Relaxed structures: HfSc on amorphous Al2O3

The learned potential PET-MAD made the oxide and the electrode by melting and quenching. DFT then relaxed the atoms toward forces of 0.1 eV/Å.

A periodic stack of oxide and electrode (Al58Hf26O87Sc25), relaxed in r2SCAN:
196
Lattice="10.5 0 0 0 10.5 0 0 0 25.9826" pbc="T T T"
O 10.146 10.164 0.059
O 7.748 8.552 0.153
Al 10.027 3.418 0.401
O 1.898 6.149 0.693
O 6.905 6.128 0.725
Al 0.236 6.421 0.838
O 9.144 1.959 1.002
O 1.303 3.243 1.078
O 6.598 3.508 1.148
O 4.551 1.649 1.205
Al 7.324 1.843 1.216
O 4.056 4.564 1.203
O 2.439 9.537 1.414
O 6.734 0.152 1.467
O 9.909 4.96 1.458
Al 5.004 10.365 1.466
Al 9.962 0.482 1.62
O 5.608 8.433 1.667
Al 7.474 9.082 1.84
Al 4.991 3.217 1.889
Al 2.836 5.558 2.009
O 0.179 7.751 2.082
O 0.918 1.044 2.355
Al 7.06 5.99 2.502
Al 1.816 8.302 2.492
O 8.885 9.978 2.691
Al 1.424 2.819 2.836
O 3.133 7.188 2.761
O 7.894 7.563 2.828
Al 2.477 0.279 2.89
O 7.527 1.971 3.022
O 4.282 10.259 3.106
Al 9.662 4.632 3.225
Al 4.793 7.653 3.16
O 7.923 4.659 3.273
O 5.501 6.04 3.288
O 2.145 4.647 3.377
O 2.821 1.934 3.523
Al 9.521 7.706 3.464
O 5.34 3.368 3.581
O 10.449 3.179 3.805
O 1.64 9.453 3.857
O 10.079 6.094 4.035
Al 8.186 0.759 4.117
Al 7.112 3.304 4.215
Al 4.895 4.732 4.685
O 5.053 8.404 4.749
Al 5.112 10.181 4.736
O 9.791 0.56 4.936
O 6.798 0.077 4.986
O 9.945 8.244 5.1
Al 2.381 5.079 5.176
Al 0.423 9.729 5.161
Al 3.085 2.039 5.279
O 8.2 2.352 5.346
O 3.842 6.108 5.285
Al 10.179 2.328 5.53
O 3.512 3.721 5.505
O 6.422 4.475 5.471
O 3.846 0.463 5.737
Al 10.153 6.52 5.808
O 1.463 1.846 5.876
Al 4.612 7.429 6.211
O 1.22 5.815 6.27
O 8.777 5.685 6.44
O 1.164 9.692 6.712
Al 7.061 5.377 6.84
Sc 7.829 0.935 7.016
O 5.962 6.757 7.088
O 3.593 8.468 7.163
Al 2.875 10.132 7.178
Sc 9.252 4.04 7.748
Sc 1.249 2.17 7.939
Sc 1.501 5.374 8.451
Hf 0.027 9.654 8.514
Sc 6.551 3.198 8.985
Sc 6.043 6.428 9.22
Sc 2.992 8.085 9.165
Sc 5.102 0.366 9.281
Hf 9.148 1.613 9.643
Hf 7.659 9.328 10.108
Sc 2.149 0.383 10.255
Hf 3.756 2.978 10.344
Sc 10.393 7.229 10.512
Hf 8.803 4.521 10.764
Hf 1.072 3.287 10.915
Hf 3.378 5.818 11.106
Hf 5.038 8.357 11.317
Sc 7.012 1.524 11.699
Sc 9.938 10.076 11.793
Hf 5.912 4.346 11.884
Hf 7.495 6.873 12.08
Sc 4.314 0.653 12.382
Hf 2.156 8.372 12.408
Hf 9.53 2.509 12.81
Hf 0.481 5.349 13.072
Hf 1.637 1.081 13.289
Hf 6.931 9.413 13.384
Sc 3.322 3.727 13.557
Hf 4.835 6.546 13.774
Hf 9.844 7.972 13.865
Hf 7.964 4.482 14.104
Sc 6.141 1.968 14.659
Hf 3.979 9.3 14.838
Sc 8.935 0.481 15.057
Sc 0.616 2.948 15.331
Hf 2.109 6.968 15.253
Hf 7.372 7.233 15.496
Hf 1.133 9.946 15.573
Hf 3.275 1.513 15.955
Hf 5.806 4.598 16.009
Sc 9.927 5.671 16.091
Hf 4.697 7.071 16.79
Sc 2.725 4.439 16.994
Sc 6.096 10.041 16.982
Sc 8.249 2.878 17.241
Sc 10.078 8.359 17.521
Hf 3.005 9.411 17.59
Sc 0.843 1.348 17.989
Sc 7.554 5.848 18.267
Al 0.091 4.775 18.624
O 4.747 9.765 18.559
Sc 5.285 3.57 18.938
O 8.452 2.116 19.231
Al 3.043 6.084 19.174
O 7.1 9.917 19.559
O 0.475 3.218 19.669
O 6.6 4.817 19.737
O 9.793 8.285 19.683
O 6.882 7.426 19.84
Al 5.588 8.906 19.834
Al 2.336 3.35 19.913
O 4.468 7.482 19.892
O 0.629 0.743 20.07
Al 7.31 1.096 20.135
O 2.045 7.242 20.19
Al 8.161 8.598 20.173
O 10.216 5.584 20.403
Al 5.669 6.132 20.448
Al 9.809 1.902 20.453
O 4.108 5.201 20.532
O 5.8 1.857 20.632
Al 0.356 7.199 20.613
O 2.933 1.83 21.148
O 8.689 0.634 21.222
Al 3.354 8.099 21.195
Al 1.74 0.563 21.399
O 1.99 4.283 21.537
O 4.951 9.233 21.542
Al 0.255 4.363 21.551
O 2.22 9.37 21.673
Al 4.529 2.024 21.876
O 9.964 2.849 21.945
O 7.962 8.582 21.932
O 6.209 6.036 22.182
Al 3.394 5.064 22.255
O 0.336 7.472 22.428
O 4.678 3.698 22.49
O 3.48 6.957 22.528
Al 8.593 10.157 22.661
Al 7.012 7.433 22.931
O 0.893 0.375 22.984
Al 6.209 4.426 22.97
Al 1.046 9.034 23.049
O 7.496 3.235 23.054
Al 5.429 9.852 23.137
O 6.986 0.146 23.17
O 10.182 4.916 23.184
O 4.623 0.977 23.388
Al 9.375 3.317 23.602
Al 9.839 6.539 23.654
O 9.719 9.298 23.759
Al 7.323 1.685 23.906
O 8.146 6.671 23.938
O 9.038 1.369 23.963
O 5.928 8.348 24.044
O 2.98 5.251 24.116
Al 3.216 7.028 24.284
O 2.222 8.58 24.454
Al 0.149 0.846 24.566
O 5.855 4.662 24.693
O 0.377 2.759 24.804
O 3.65 2.965 25.135
Al 4.706 1.498 25.255
O 8.712 3.982 25.274
O 10.228 7.181 25.329
O 1.877 0.841 25.351
O 6.485 1.727 25.392
Al 4.174 4.795 25.36
Al 9.309 8.726 25.382
O 4.461 6.792 25.53
Al 2.007 2.591 25.57
Al 2.661 9.818 25.683
O 4.397 10.196 25.696
Al 7.168 4.603 25.856
Al 6.072 7.598 25.857

A periodic stack of oxide and electrode (Al58Hf26O87Sc25), relaxed in r2SCAN:
196
Lattice="10.5 0 0 0 10.5 0 0 0 26.518" pbc="T T T"
O 6.219 3.966 0.098
Al 2.853 6.276 0.133
O 9.132 4.946 0.179
Al 5.743 2.251 0.306
O 2.716 4.54 0.253
O 6.512 6.461 0.271
Al 0.356 0.935 0.533
O 3.994 1.827 0.549
Al 3.551 0.058 0.703
O 1.734 10.253 0.764
Al 2.655 2.997 0.889
Al 7.537 5.218 1.045
Al 5.694 7.973 1.014
O 1.12 6.521 1.062
Al 1.189 8.356 1.06
O 9.805 8.596 1.176
O 4.088 7.122 1.341
O 4.979 9.775 1.448
Al 10.229 5.608 1.486
O 6.502 1.593 1.761
O 10.316 1.577 2.091
O 8.753 6.425 2.204
O 6.671 8.064 2.476
Al 6.425 10.358 2.453
O 2.33 2.876 2.596
O 7.395 4.445 2.615
Al 8.548 8.293 2.636
O 8.225 10.112 2.599
O 2.001 8.42 2.709
O 0.087 4.489 2.782
Al 6.731 2.868 2.978
Al 3.313 7.15 3.006
Al 0.66 2.818 3.203
O 3.011 5.515 3.378
Al 9.327 0.815 3.467
O 5.088 3.058 3.521
Al 8.009 5.75 3.843
Al 3.172 3.904 3.918
O 7.942 2.059 3.95
O 5.983 9.925 4.084
O 8.306 7.632 4.328
Al 6.142 7.941 4.29
Al 1.103 8.682 4.266
O 10.211 9.826 4.338
Al 0.468 5.352 4.411
O 4.3 7.822 4.388
O 0.014 1.83 4.542
O 6.378 6.072 4.59
O 0.763 7.022 4.564
O 3.274 1.535 4.816
O 1.434 3.886 4.854
O 9.26 5.119 4.995
Al 4.751 2.314 5.081
O 2.231 9.413 5.42
O 4.178 3.978 5.575
Al 7.702 2.187 5.741
Al 6.311 10.237 5.778
O 8.081 0.37 5.869
Al 3.706 8.558 5.913
O 5.991 1.549 6.018
Al 5.669 5.09 5.984
Al 9.685 10.207 6.05
Al 2.759 0.54 6.147
Al 0.603 2.644 6.087
O 7.06 3.912 6.107
Al 8.215 7.687 6.141
O 6.596 8.443 6.054
O 9.242 2.86 6.509
O 4.559 10.036 6.489
Al 8.663 4.611 6.695
O 9.503 8.645 6.801
O 8.195 6.271 7.156
Sc 3.065 3.855 7.41
O 3.371 7.684 7.409
O 10.296 0.517 7.517
Al 1.923 6.603 8.137
Sc 4.94 0.865 8.285
Sc 4.926 6.705 8.377
Sc 9.17 2.071 8.51
Sc 1.546 1.244 8.572
O 9.081 4.316 8.643
Sc 10.203 9.215 8.677
Sc 6.006 3.801 9.147
Sc 8.579 6.411 9.207
Hf 0.741 4.307 9.252
Sc 2.994 9.038 9.356
Sc 6.486 8.815 10.167
Hf 7.335 1.194 10.525
Sc 3.199 2.577 10.47
Hf 3.406 5.441 10.568
Sc 0.978 7.179 10.77
Hf 8.592 3.96 10.968
Hf 4.651 0.238 11.442
Hf 6.294 6.064 11.461
Hf 9.192 9.439 11.512
Hf 10.484 1.789 11.64
Sc 5.734 3.052 12.191
Hf 0.999 4.538 12.22
Hf 3.976 7.961 12.303
Hf 1.561 9.859 12.296
Sc 9.177 6.628 12.685
Hf 6.794 8.592 13.243
Sc 7.924 0.994 13.434
Hf 2.723 2.022 13.407
Sc 4.005 5.132 13.617
Hf 1.437 7.188 13.872
Sc 9.113 3.753 14.073
Hf 4.972 0.134 14.535
Hf 6.935 5.758 14.64
Hf 9.643 9.061 14.641
Hf 5.836 2.888 15.164
Sc 1.652 4.41 15.27
Hf 2.229 9.721 15.263
Hf 4.582 7.647 15.399
Sc 0.163 1.515 15.501
Hf 9.921 6.288 16.146
Sc 7.592 0.582 16.368
Hf 3.188 2.074 16.378
Hf 4.862 5.006 16.765
Hf 7.883 4.046 16.954
Sc 2.196 6.962 17.041
Sc 7.221 7.702 16.997
Sc 4.27 9.955 17.542
Sc 0.023 9.583 17.58
Hf 5.717 2.29 18.115
Hf 1.048 4.111 18.055
Al 9.252 1.66 18.507
Al 4.882 7.27 18.845
O 6.705 7.846 19.196
O 3.724 8.648 19.166
O 10.492 2.842 19.334
O 8.935 10.473 19.413
O 2.014 5.175 19.542
O 0.766 9.563 19.494
Al 6.273 4.843 19.606
Sc 6.866 10.109 19.643
O 4.692 5.772 19.931
Al 0.566 6.367 19.942
O 5.776 3.136 19.991
Al 2.311 9.116 20.119
O 9.598 7.447 20.256
Al 7.831 7.312 20.512
Al 9.773 9.288 20.53
Al 3.346 4.796 20.802
O 1.796 7.538 20.799
Al 0.492 3.288 20.991
O 7.213 5.749 21.143
O 5.544 9.598 21.149
O 7.12 1.063 21.317
O 2.267 3.281 21.27
O 0.13 5.054 21.371
O 8.008 8.882 21.408
O 2.604 10.218 21.541
Al 5.81 2.457 21.626
O 10.072 2.151 21.948
O 4.58 3.873 22.052
O 10.424 9.69 22.159
Al 8.419 1.868 22.335
Al 4.322 10.003 22.321
O 4.532 1.363 22.381
O 7.267 3.232 22.442
O 3.119 5.791 22.375
Al 2.344 7.322 22.437
Al 6.983 10.012 22.361
Al 3.261 2.595 22.601
Al 1.266 0.273 22.666
Al 7.305 4.956 22.76
Al 0.005 5.529 23.047
O 3.398 8.504 23.239
O 0.746 7.128 23.271
O 1.838 1.748 23.436
O 8.162 0.507 23.497
Al 4.179 5.001 23.578
O 8.818 5.348 23.644
O 5.758 9.732 23.604
Al 10.426 8.692 23.677
O 5.996 5.212 23.931
O 3.285 3.562 24.163
O 1.27 9.768 24.208
O 0.534 4.381 24.361
Al 1.689 3.047 24.711
O 9.211 8.385 24.804
Al 2.747 9.009 24.818
O 8.776 2.778 24.877
Al 8.211 1.22 25.109
Al 9.365 4.331 25.058
O 4.054 6.015 25.202
Al 5.797 10.036 25.298
O 6.464 1.172 25.604
O 4.017 9.988 25.577
Al 5.639 5.412 25.674
O 2.22 7.928 26.058
O 9.345 0.347 26.192
O 1.322 2.285 26.306
Al 8.771 9.104 26.286
O 6.901 9.056 26.352

A periodic stack of oxide and electrode (Al58Hf26O87Sc25), relaxed in r2SCAN:
196
Lattice="10.5 0 0 0 10.5 0 0 0 26.6514" pbc="T T T"
O 5.048 2.394 0.042
O 7.249 4.042 0.031
Al 6.209 8.64 0.131
O 6.341 10.362 0.165
Al 5.551 4.125 0.292
O 0.755 1.711 0.454
Al 1.016 3.478 0.598
O 7.912 8.152 0.595
Al 2.823 5.42 0.717
O 4.666 8.256 0.881
Al 6.243 1.322 1.007
O 0.769 9.658 1.12
Al 8.351 3.61 1.29
O 2.637 3.729 1.412
O 10.087 4.001 1.528
O 7.882 1.882 1.675
O 2.112 6.714 1.724
Al 0.673 7.893 1.697
Al 1.191 0.698 1.893
O 5.235 4.137 2.072
Al 3.888 2.803 2.325
O 6.427 6.841 2.273
O 9.714 6.926 2.331
Al 8.083 7.719 2.342
O 2.813 1.061 2.427
O 5.238 1.486 2.475
Al 4.883 7.704 2.509
O 8.028 4.669 2.662
Al 6.372 5.187 2.938
Al 8.709 0.94 2.963
Al 9.833 5.237 3.032
O 8.308 9.696 2.966
Al 4.189 0.232 3.146
O 10.466 1.181 3.067
O 4.926 9.176 3.483
O 1.133 5.152 3.607
Al 2.201 6.611 3.553
O 3.995 6.57 3.566
O 1.241 8.136 3.614
O 3.443 3.186 4.039
O 7.915 7.5 4.165
Al 8.196 9.125 4.636
O 8.66 1.547 4.684
O 6.223 5.403 4.672
Al 2.063 4.114 4.751
O 9.253 5.246 4.813
O 4.295 0.531 4.89
Al 0.089 1.428 4.929
O 1.259 0.168 5.191
O 0.631 3.137 5.249
Al 0.827 8.99 5.164
Al 4.329 2.216 5.266
Al 7.77 6.147 5.255
Al 4.644 6.095 5.38
Al 5.2 9.481 5.371
O 2.769 5.63 5.517
O 9.596 9.135 5.669
O 6.961 9.749 5.67
O 5.949 2.657 5.802
O 5.134 7.728 5.793
Al 7.617 2.035 6.144
Al 9.95 4.243 6.1
O 1.762 8.06 6.339
O 3.53 2.998 6.603
O 8.457 3.57 6.806
O 5.08 5.344 7.019
O 7.74 6.63 6.964
O 0.436 5.305 7.097
Al 1.911 6.407 7.074
O 4.746 9.737 7.152
Al 5.139 3.553 7.35
Hf 8.57 10.021 7.412
Sc 2.801 9.347 7.685
Hf 6.032 8.004 7.756
Al 0.589 0.952 8.112
Sc 7.257 4.941 8.174
Sc 2.75 2.721 8.422
Sc 5.513 0.527 8.579
Sc 8.74 2.271 8.671
Hf 9.13 7.208 8.839
Sc 0.642 4.766 9.178
Hf 4.115 5.764 9.194
Hf 7.403 9.144 10.03
Hf 5.695 3.301 10.147
Hf 2.584 0.551 10.221
Sc 1.765 7.528 10.184
Hf 10.194 9.919 10.188
Hf 4.508 8.767 10.627
Sc 6.599 6.377 10.889
Hf 8.647 4.463 10.967
Hf 0.297 2.255 11.08
Sc 7.762 1.275 11.37
Hf 3.123 3.551 11.425
Sc 9.619 7.683 11.998
Sc 4.796 0.944 12.325
Sc 0.81 5.171 12.422
Hf 3.875 6.441 12.357
Sc 1.999 9.454 12.661
Hf 5.764 3.962 13.105
Hf 6.671 8.531 13.193
Hf 9.74 0.114 13.327
Hf 8.595 2.961 13.735
Hf 1.621 1.921 13.832
Sc 8.216 5.809 13.975
Hf 2.995 4.576 14.314
Sc 1.712 7.143 14.713
Hf 6.846 0.794 14.785
Hf 4.415 9.594 14.908
Hf 4.234 2.132 15.199
Sc 5.401 6.255 15.16
Sc 9.404 8.402 15.158
Hf 1.484 9.96 15.584
Hf 0.228 4.38 15.681
Hf 6.742 3.51 16.214
Sc 9.385 1.413 16.339
Sc 6.845 8.716 16.411
Sc 1.831 1.996 16.939
Sc 8.322 5.899 17.143
Sc 3.755 7.825 17.331
Sc 3.103 4.706 17.375
Sc 5.246 0.777 17.508
Sc 0.495 7.178 17.672
Hf 0.062 4.097 18.58
Al 7.533 3.783 19.176
O 3.953 8.002 19.358
O 5.512 0.04 19.518
O 9.115 2.926 19.505
O 1.724 4.994 19.631
Al 2.68 6.663 19.608
O 1.224 7.804 19.57
Al 9.22 6.512 20.168
O 1.087 2.411 20.264
O 7.793 5.333 20.296
Al 4.396 9.383 20.291
O 2.83 10.309 20.32
Al 1.336 9.317 20.401
O 0.029 10.481 20.392
O 6.431 2.805 20.478
Al 6.535 0.999 20.574
Al 9.82 1.703 20.581
O 8.214 0.653 20.705
O 3.492 2.8 20.738
O 8.659 8.096 20.696
Al 2.001 3.853 20.894
Al 2.395 1.368 20.957
Al 5.005 3.524 21.207
Al 9.072 9.669 21.153
O 5.186 5.26 21.283
O 2.784 6.593 21.495
O 10.195 6.138 21.749
Al 6.928 5.505 21.794
O 4.685 8.675 21.906
O 5.75 0.648 22.121
O 1.207 8.812 22.121
O 9.873 2.405 22.227
Al 4.486 6.77 22.22
Al 1.195 7.036 22.252
O 1.777 1.092 22.57
O 2.01 3.881 22.663
O 6.342 6.877 22.708
O 9.475 10.027 22.868
O 5.014 3.271 23.012
O 8.022 4.716 22.97
Al 5.2 9.738 23.344
Al 0.755 10.234 23.277
Al 0.842 2.582 23.443
Al 8.753 3.136 23.371
Al 5.901 1.802 23.451
Al 9.668 5.665 23.477
Al 3.486 4.081 23.737
O 4.021 5.831 23.801
O 7.659 1.776 23.904
O 0.795 6.47 23.895
O 6.977 9.405 23.88
Al 7.113 7.618 24.06
Al 8.392 0.041 24.168
O 10.121 3.974 24.152
O 4.874 0.776 24.392
O 4.216 8.671 24.443
O 0.249 1.237 24.493
O 8.753 7.12 24.489
O 1.265 9.425 24.793
O 2.957 2.906 24.908
Al 4.386 6.862 25.285
O 6.112 7.35 25.478
Al 2.868 9.124 25.491
Al 3.829 1.543 25.603
Al 1.171 6.557 25.569
O 9.27 9.927 25.611
O 2.724 7.326 25.861
Al 0.542 0.212 25.961
Al 9.152 8.173 25.98
O 2.885 0.222 26.217
O 1.441 4.972 26.298
O 4.381 5.38 26.467
O 0.096 7.45 26.6

A periodic stack of oxide and electrode (Al58Hf26O87Sc25), relaxed in r2SCAN:
196
Lattice="10.5 0 0 0 10.5 0 0 0 26.9266" pbc="T T T"
Al 4.183 1.566 0.164
O 5.099 3.083 0.181
O 6.151 7.777 0.244
Al 2.469 5.872 0.305
O 5.544 0.213 0.487
Al 9.672 5.7 0.546
Al 4.891 9.071 0.504
Al 10.335 9.983 0.568
Al 6.721 3.452 0.74
O 9.085 3.963 0.785
O 1.706 9.967 0.782
Al 7.264 0.279 0.871
O 10.334 1.193 0.881
O 0.827 5.388 0.951
O 7.621 1.982 1.072
O 2.549 7.457 1.151
O 8.622 6.853 1.301
Al 1.678 1.178 1.424
Al 6.877 6.635 1.452
O 6.188 4.987 1.661
Al 9.371 2.376 1.781
O 3.041 4.742 1.762
O 10.046 8.959 1.939
O 3.478 1.504 1.974
Al 1.411 4.386 2.315
O 4.462 9.096 2.259
O 7.318 9.805 2.405
O 0.742 2.767 2.486
Al 4.583 4.973 2.524
Al 3.238 7.867 2.706
Al 8.521 8.359 2.665
O 7.05 7.326 3.072
O 4.456 6.631 3.173
O 1.127 0.337 3.266
Al 5.726 9.852 3.301
O 8.805 1.993 3.397
Al 0.52 9.21 3.398
Al 4.078 2.069 3.515
O 5.637 1.093 3.721
O 4.595 3.835 3.897
O 1.257 4.925 3.945
O 1.995 8.247 3.966
Al 0.921 1.823 4.133
O 9.512 8.535 4.174
Al 7.386 1.559 4.314
Al 5.794 7.173 4.293
O 2.59 2.458 4.465
O 5.642 8.868 4.769
O 6.878 3.019 5.172
Al 2.769 4.219 5.154
Al 0.308 5.214 5.384
O 5.976 5.846 5.373
O 2.982 6.005 5.547
O 7.815 0.359 5.576
Al 5.528 4.128 5.628
O 0.114 1.662 5.702
Al 2.033 7.465 5.655
O 0.314 6.891 5.812
O 9.399 4.361 5.932
Al 9.474 8.065 5.87
O 1.372 4.069 6.308
O 7.842 7.575 6.28
Al 7.943 3.551 6.469
O 3.986 3.849 6.485
Al 9.298 0.611 6.611
Sc 6.729 9.341 6.637
O 10.102 9.49 6.65
Al 10.463 3.07 6.827
Al 6.568 6.404 7.113
O 6.622 4.392 7.196
O 8.84 2.314 7.311
O 2.514 7.866 7.291
Sc 3.496 5.996 7.657
Sc 2.626 2.943 7.989
O 0.544 3.149 8.491
Al 10.112 9.631 8.665
Sc 4.651 0.576 9.181
Sc 6.289 4.351 9.251
Sc 8.497 6.795 9.322
Hf 2.308 8.402 9.274
Sc 9.376 2.102 9.46
Sc 5.529 7.497 9.455
Sc 0.677 4.778 9.906
Sc 7.53 9.793 9.966
Sc 1.697 0.528 10.619
Sc 3.651 3.259 10.843
Hf 3.189 6.353 11.163
Hf 10.129 8.251 11.155
Sc 6.563 1.96 11.545
Hf 4.476 9.235 11.541
Hf 8.515 4.57 11.603
Hf 7.291 7.561 12.101
Hf 9.28 0.437 12.182
Hf 5.661 5.013 12.152
Hf 0.53 2.929 12.383
Hf 1.917 8.661 12.926
Hf 0.313 5.91 12.977
Sc 3.56 1.161 13.177
Hf 2.92 4.406 13.598
Hf 6.667 10.219 13.778
Hf 8.495 2.558 14.059
Sc 4.727 7.446 14.085
Hf 9.47 8.485 14.299
Hf 5.636 2.819 14.416
Sc 0.649 0.756 14.641
Sc 7.404 5.56 14.636
Hf 0.414 3.909 15.329
Hf 1.895 6.847 15.453
Hf 3.206 9.741 15.578
Hf 2.947 2.357 16.038
Hf 4.474 4.985 16.062
Hf 8.489 0.318 16.209
Hf 7.017 8.38 16.328
Hf 5.58 0.595 16.609
Sc 9.5 6.293 16.609
Hf 7.415 3.146 16.83
Sc 0.629 9.097 17.315
Sc 4.249 7.562 17.414
Sc 0.235 1.922 17.695
Sc 1.907 4.886 17.954
Hf 6.779 5.727 18.138
Sc 4.694 3.286 18.525
O 9.041 6.012 18.629
Al 9.11 4.166 18.675
Sc 3.729 10.366 18.969
Sc 7.175 0.727 19.096
Al 10.265 7.061 19.393
O 0.785 8.568 19.353
O 2.935 4.028 19.65
O 1.047 5.821 19.705
O 0.617 2.215 19.778
O 8.828 0.648 20.529
O 3.05 1.162 20.487
Al 2.159 2.665 20.476
O 7.056 6.088 20.458
O 9.097 7.926 20.54
O 9.054 3.9 20.582
Al 5.49 5.053 20.608
Al 9.658 2.2 20.738
O 3.357 8.799 20.652
Al 2.327 5.407 20.887
Al 1.637 8.542 20.892
O 4.066 5.958 21.238
Al 9.306 9.582 21.188
Al 4.596 1.02 21.412
Al 7.977 4.923 21.511
Al 7.578 7.517 21.517
O 1.894 3.841 21.911
O 1.83 6.998 21.854
Al 4.096 7.663 21.873
O 5.858 7.981 21.945
O 0.509 9.606 21.852
O 6.477 4.189 22.009
O 4.362 2.597 22.243
O 7.924 9.231 22.283
O 10.069 2.235 22.472
O 8.352 6.235 22.654
Al 6.243 9.506 22.834
O 4.685 10.389 22.81
Al 5.943 2.905 23.096
Al 3.318 3.69 23.324
Al 0.518 3.49 23.404
O 7.263 1.837 23.514
O 0.21 5.24 23.563
Al 1.502 6.516 23.614
O 3.641 7.985 23.634
Al 0.591 9.539 23.634
O 2.955 5.414 23.741
Al 8.955 1.603 23.754
O 0.17 7.787 23.808
O 1.988 2.741 24.142
Al 9.388 6.497 24.11
O 9.588 10.443 24.173
O 4.869 3.629 24.321
O 2.019 10.257 24.366
Al 4.067 9.728 24.467
O 5.946 9.163 24.588
O 9.646 2.9 24.785
O 5.601 6.264 24.879
Al 3.788 6.583 24.856
O 8.223 7.744 24.935
Al 2.394 1.35 25.139
O 4.083 0.883 25.345
Al 6.507 7.667 25.33
Al 9.083 9.193 25.38
O 2.031 6.925 25.611
Al 5.296 4.518 25.739
O 9.389 5.596 25.73
Al 8.802 3.938 25.871
O 7.07 4.154 26.048
O 3.738 8.841 26.13
O 0.178 8.892 26.121
O 3.897 5.44 26.334
Al 1.979 8.542 26.618
O 2.331 1.908 26.803
O 8.478 10.009 26.802
